Relaxed structures: F-43m ZnSe(110) on I-42d CuInS2(110)

2 cells of ZnSe(110) on 1 of CuInS2(110), with [1-12] along [1-11]; the film is strained by −1.7% and −2.6% in the plane and +1.6% along its normal. The learned potential PET-MAD placed the film on the substrate, for up to three pairs of terminations. DFT then relaxed up to 6 Å on each side of the interface, with the rest of the substrate held and the rest of the film rigid, and the same atoms of each slab alone.

The interface (12 Cu, 12 In, 24 S, 20 Se and 20 Zn atoms), relaxed in r2SCAN+rVV10:
88
Lattice="6.7768 0 0 -2.3177 6.3681 0 0 0 56" pbc="T T F"
S 1.046 3.769 7.03
S 5.702 0.843 7.154
Cu -0.854 2.984 7.831
In 1.35 5.997 7.763
Cu 2.058 3.312 9.012
S 4.342 3.916 9.1
In 0.067 0.03 9.18
S 2.329 0.976 9.32
S 1.138 4.064 11.005
In 5.593 3.179 11.114
Cu 1.089 6.367 11.114
S 5.591 0.704 11.239
S 2.187 0.704 12.951
Cu 0 0 13.064
In 2.23 3.184 13.064
S 4.546 4.072 13.177
S 5.705 0.888 14.895
In 3.388 0 15.007
Cu -1.159 3.184 15.007
S 1.028 3.888 15.12
S 4.416 3.888 16.838
In 0 0 16.951
Cu 2.23 3.184 16.951
S 2.316 0.888 17.064
S 1.157 4.072 18.782
Cu 3.388 0 18.894
In -1.159 3.184 18.894
S 5.575 0.704 19.007
S 2.187 0.704 20.725
Cu 0 0 20.838
In 2.23 3.184 20.838
S 4.546 4.072 20.951
S 5.705 0.888 22.669
In 3.388 0 22.781
Cu -1.159 3.184 22.781
S 1.028 3.888 22.894
S 4.415 3.892 24.61
In 0.013 0.006 24.716
Cu 2.232 3.178 24.719
S 2.328 0.888 24.845
S 1.165 4.095 26.539
In -1.132 3.175 26.636
Cu 3.386 0.02 26.703
S 5.578 0.708 26.763
Cu 0.059 0.056 28.556
S 2.232 0.7 28.552
In 2.206 3.14 28.571
S 4.507 4.127 28.66
Zn 3.315 0.19 30.521
Se 5.624 0.842 30.503
Zn 5.494 3.221 30.598
Se 0.996 4.101 30.659
Zn 6.646 0.147 32.566
Se 2.186 0.873 32.581
Se 4.418 4.085 32.598
Zn 2.152 3.275 32.66
Zn 3.286 0.129 34.616
Se 5.577 0.887 34.623
Zn 5.51 3.298 34.623
Se 1.019 4.08 34.64
Zn 6.676 0.117 36.65
Se 2.184 0.89 36.65
Zn 2.129 3.302 36.65
Se 4.414 4.074 36.65
Zn 3.288 0.117 38.677
Se 5.572 0.89 38.677
Zn 5.517 3.302 38.677
Se 1.025 4.074 38.677
Zn 6.676 0.117 40.704
Se 2.184 0.89 40.704
Zn 2.129 3.302 40.704
Se 4.414 4.074 40.704
Zn 3.288 0.117 42.731
Se 5.572 0.89 42.731
Zn 5.517 3.302 42.731
Se 1.025 4.074 42.731
Zn 6.69 0.111 44.726
Zn 2.142 3.295 44.726
Se 2.204 0.879 44.779
Se 4.433 4.063 44.779
Se 5.571 0.893 46.745
Se 1.023 4.077 46.745
Zn 3.274 0.13 46.873
Zn 5.503 3.314 46.873
Zn 2.471 3.061 48.329
Zn -2.076 6.245 48.329
Se 2.301 0.808 48.989
Se 4.531 3.992 48.989

The strained slab of F-43m ZnSe(110) alone (20 Se and 20 Zn atoms), relaxed in r2SCAN+rVV10:
40
Lattice="6.7768 0 0 -2.3177 6.3681 0 0 0 32" pbc="T T F"
Se 5.693 0.812 6.7
Se 1.145 3.996 6.7
Zn -0.914 3.064 7.361
Zn 1.317 6.248 7.362
Zn 6.664 0.134 8.817
Zn 2.116 3.317 8.817
Se 2.186 0.896 8.946
Se 4.413 4.081 8.945
Se 5.593 0.883 10.913
Se 1.046 4.067 10.913
Zn 3.303 0.115 10.965
Zn 5.532 3.299 10.965
Zn 6.676 0.123 12.961
Se 2.184 0.896 12.96
Zn 2.128 3.307 12.961
Se 4.414 4.08 12.96
Zn 3.287 0.123 14.988
Se 5.572 0.896 14.988
Zn 5.517 3.307 14.988
Se 1.025 4.08 14.988
Zn 6.676 0.123 17.015
Se 2.184 0.896 17.015
Zn 2.128 3.307 17.015
Se 4.414 4.08 17.015
Zn 3.287 0.123 19.042
Se 5.572 0.896 19.042
Zn 5.517 3.307 19.042
Se 1.025 4.08 19.042
Zn 6.689 0.117 21.036
Zn 2.142 3.301 21.036
Se 2.204 0.884 21.09
Se 4.433 4.068 21.09
Se 5.571 0.899 23.056
Se 1.023 4.083 23.056
Zn 3.274 0.136 23.184
Zn 5.503 3.32 23.184
Zn 2.471 3.067 24.639
Zn -2.076 6.25 24.639
Se 2.301 0.814 25.3
Se 4.531 3.998 25.3
